Relaxed surfaces of Ag2HgSnSe2Te2 (P1)

Miller indices refer to the conventional cell with roughly a = 6.2 Å, b = 6.2 Å, c = 7.6 Å, alpha = 65.7°, beta = 65.7°, gamma = 90.0°. A slab's termination, or an adsorbate's site, needn't be the most stable one. Unless it was free, the lattice is the bulk crystal's, which may come from another functional.

A (101) slab (6 Ag, 3 Hg, 6 Se, 3 Sn and 6 Te atoms), relaxed in r2SCAN+rVV10 with the first 10 atoms held:
24
Lattice="6.2543 0 0 -3.0407 6.9479 0 0 0 30.4604" pbc="T T F"
Te 1.632 6.12 12.089
Ag 3.359 4.04 12.786
Se 1.661 2.061 13.427
Ag -0.143 6.815 14.095
Se -1.403 4.662 14.862
Sn 0.147 2.682 15.409
Te 4.759 0.544 16.066
Hg 3.306 5.374 16.98
Te 1.645 3.238 17.674
Ag 3.372 1.158 18.372
Se 1.217 4.941 7.572
Ag 3.165 6.301 8.298
Ag 2.737 3.322 8.83
Se 1.791 0.746 9.236
Sn 0.144 5.576 9.806
Te -1.443 3.397 10.521
Hg 0.185 1.197 11.403
Se -1.363 6.117 18.979
Ag 0.197 4.211 19.87
Se 5.116 1.901 20.176
Sn -2.83 6.786 21.018
Hg 3.072 2.419 21.725
Te 1.754 4.816 22.001
Te 1.818 0.413 23.116

A (101) slab (12 Ag, 6 Hg, 12 Se, 6 Sn and 12 Te atoms), relaxed in r2SCAN+rVV10 with the first 24 atoms held:
48
Lattice="6.2543 0 0 0.1729 13.8958 0 0 0 31.1579" pbc="T T F"
Te 1.632 6.12 12.089
Te 4.845 13.068 12.089
Ag 3.359 4.04 12.786
Ag 0.318 10.988 12.786
Se 1.661 2.061 13.427
Se 4.875 9.009 13.427
Ag 6.111 6.815 14.095
Ag 3.07 13.763 14.095
Se 4.852 4.662 14.862
Se 1.811 11.61 14.862
Sn 0.147 2.682 15.409
Sn 3.361 9.63 15.409
Te 4.759 0.544 16.066
Te 1.718 7.492 16.066
Hg 3.306 5.374 16.98
Hg 0.265 12.322 16.98
Te 1.645 3.238 17.674
Te 4.859 10.186 17.674
Ag 3.372 1.158 18.372
Ag 0.331 8.105 18.372
Se 4.888 6.127 19.012
Se 1.847 13.074 19.012
Ag 6.124 3.933 19.681
Ag 3.083 10.88 19.681
Se 1.372 4.912 7.634
Se 4.587 11.719 7.729
Ag 0.216 13.175 8.397
Ag 2.835 3.369 8.918
Ag 5.877 9.864 9.017
Se 4.863 7.47 9.086
Se 1.917 0.696 9.229
Sn 0.226 5.575 9.705
Sn 3.358 12.41 9.832
Te 4.884 3.426 10.615
Te 1.789 10.256 10.602
Hg 0.177 1.174 11.214
Hg 3.488 8.009 11.218
Se 4.893 1.726 20.4
Se 1.993 8.576 20.368
Sn 0.189 13.481 20.942
Sn 3.349 6.434 21.013
Te 5.287 11.075 21.612
Hg 2.81 2.158 21.86
Te 1.507 4.583 21.903
Hg 0.197 8.147 22.048
Ag 3.132 12.361 22.345
Te 1.33 0.3 23.304
Te 4.509 7.073 23.44

A (011) slab (6 Ag, 3 Hg, 6 Se, 3 Sn and 6 Te atoms), relaxed in r2SCAN+rVV10 with the first 11 atoms held:
24
Lattice="6.2857 0 0 -3.0935 6.8796 0 0 0 30.6982" pbc="T T F"
Te -1.485 3.438 11.399
Ag 0.092 5.57 12.272
Te 1.421 0.743 12.813
Hg 3.207 2.754 13.589
Se 1.655 4.877 14.272
Sn 6.145 0.033 14.996
Se 4.672 2.014 15.713
Ag -0.011 4.033 16.095
Te -1.472 6.197 17.012
Ag 3.199 1.449 17.885
Te 1.434 3.501 18.426
Te -1.696 4.967 7.21
Se 1.679 2.236 8.443
Hg -0.265 6.727 8.719
Sn 3.083 4.178 9.32
Ag 0.158 1.45 10.348
Se 1.754 6.219 10.284
Hg 3.298 5.413 19.198
Se 4.794 0.742 19.856
Sn -0.101 2.777 20.622
Se -1.391 4.929 21.325
Ag 2.824 0.647 21.44
Ag 3.053 3.513 22.244
Te 1.066 1.963 22.996

A (010) slab (6 Ag, 3 Hg, 6 Se, 3 Sn and 6 Te atoms), relaxed in r2SCAN+rVV10 with the first 10 atoms held:
24
Lattice="6.2857 0 0 -3.1066 6.9638 0 0 0 30.2058" pbc="T T F"
Se -1.554 6.092 11.915
Ag 3.258 4.007 12.745
Se 4.821 1.983 13.37
Ag 3.155 0.015 13.768
Te 1.493 4.784 14.72
Sn -0.068 2.605 15.44
Te 1.694 0.556 16.056
Hg 3.28 5.349 16.8
Se 4.744 3.2 17.46
Ag 3.271 1.114 18.291
Se -1.049 4.882 7.559
Ag 3.287 6.314 8.126
Ag 3.492 3.472 8.743
Te 4.477 0.829 9.121
Sn -0.099 5.534 9.862
Te 1.575 3.441 10.582
Hg -0.017 1.169 11.296
Se 1.694 6.007 18.842
Ag -0.155 4.241 19.495
Te 1.371 1.943 20.097
Sn 3.079 6.677 20.941
Hg 3.614 2.366 21.686
Te -1.416 4.787 21.852
Se 4.614 0.256 22.797

A (100) slab (12 Ag, 6 Hg, 12 Se, 6 Sn and 12 Te atoms), relaxed in r2SCAN+rVV10 with the first 24 atoms held:
48
Lattice="7.5432 0 0 -2.5226 11.4568 0 0 0 31.2525" pbc="T T F"
Te 2.471 4.073 11.957
Te 4.981 9.801 11.957
Ag 5.066 4.45 12.817
Ag 0.033 10.178 12.817
Se 6.339 2.262 13.536
Se 1.306 7.99 13.536
Hg 1.369 2.823 14.207
Hg 3.879 8.551 14.207
Se 2.645 0.536 14.794
Se 5.155 6.264 14.794
Sn 5.055 1.132 15.458
Sn 0.022 6.861 15.458
Te 1.398 4.623 16.343
Te 3.909 10.351 16.343
Ag 3.971 5.433 16.962
Ag -1.062 11.162 16.962
Te 5.049 2.929 17.574
Te 0.016 8.657 17.574
Ag 0.101 3.306 18.435
Ag 2.611 9.034 18.435
Se 1.374 1.118 19.153
Se 3.884 6.847 19.153
Hg 3.947 1.679 19.824
Hg -1.086 7.407 19.824
Se 3.619 3.038 7.717
Se -1.127 8.886 7.924
Ag -2.016 11.13 8.502
Se 2.731 7.331 8.974
Se -0.027 2.019 9.072
Hg 5.297 4.215 9.085
Hg 1.146 9.392 9.29
Sn 2.393 2.287 9.823
Sn 5.025 7.995 9.898
Te 3.916 0.142 10.839
Te -1.02 5.812 10.802
Ag 6.607 0.902 11.262
Ag 1.704 6.692 11.299
Se 0.347 5.176 20.292
Se 2.715 10.868 20.317
Sn -2.396 11.322 21.082
Sn 2.695 5.836 21.204
Te 4.228 3.588 21.883
Ag 1.538 9.246 21.918
Ag -0.451 3.488 21.995
Te -1.168 9.056 22.05
Ag 2.099 2.396 22.86
Te 2.629 7.298 23.425
Te -0.19 1.253 23.462

A (001) slab (6 Ag, 3 Hg, 6 Se, 3 Sn and 6 Te atoms), relaxed in r2SCAN+rVV10 with the first 14 atoms held:
24
Lattice="6.2543 0 0 -0.0131 6.2857 0 0 0 32.8809" pbc="T T F"
Se 4.839 1.561 11.77
Te 1.619 4.694 11.794
Ag 6.098 3.229 13.332
Hg 3.292 0.005 13.374
Te 1.705 1.788 14.837
Se 4.862 4.829 14.975
Ag 0.318 0.02 16.44
Sn 3.348 3.353 16.437
Se 1.798 4.747 17.945
Te 4.845 1.594 17.969
Ag 3.07 0.13 19.506
Hg 0.252 3.191 19.549
Te 4.919 4.974 21.012
Se 1.834 1.729 21.15
Hg 0.228 3.266 8.472
Te 4.632 5.122 8.49
Se 1.875 1.445 8.714
Ag 3.437 3.224 10.232
Sn 0.168 0.194 10.294
Sn 0.302 0.272 22.659
Ag 3.406 3.334 22.78
Se 4.856 1.51 24.071
Ag 0.277 3.326 24.174
Te 2.05 5.236 24.308
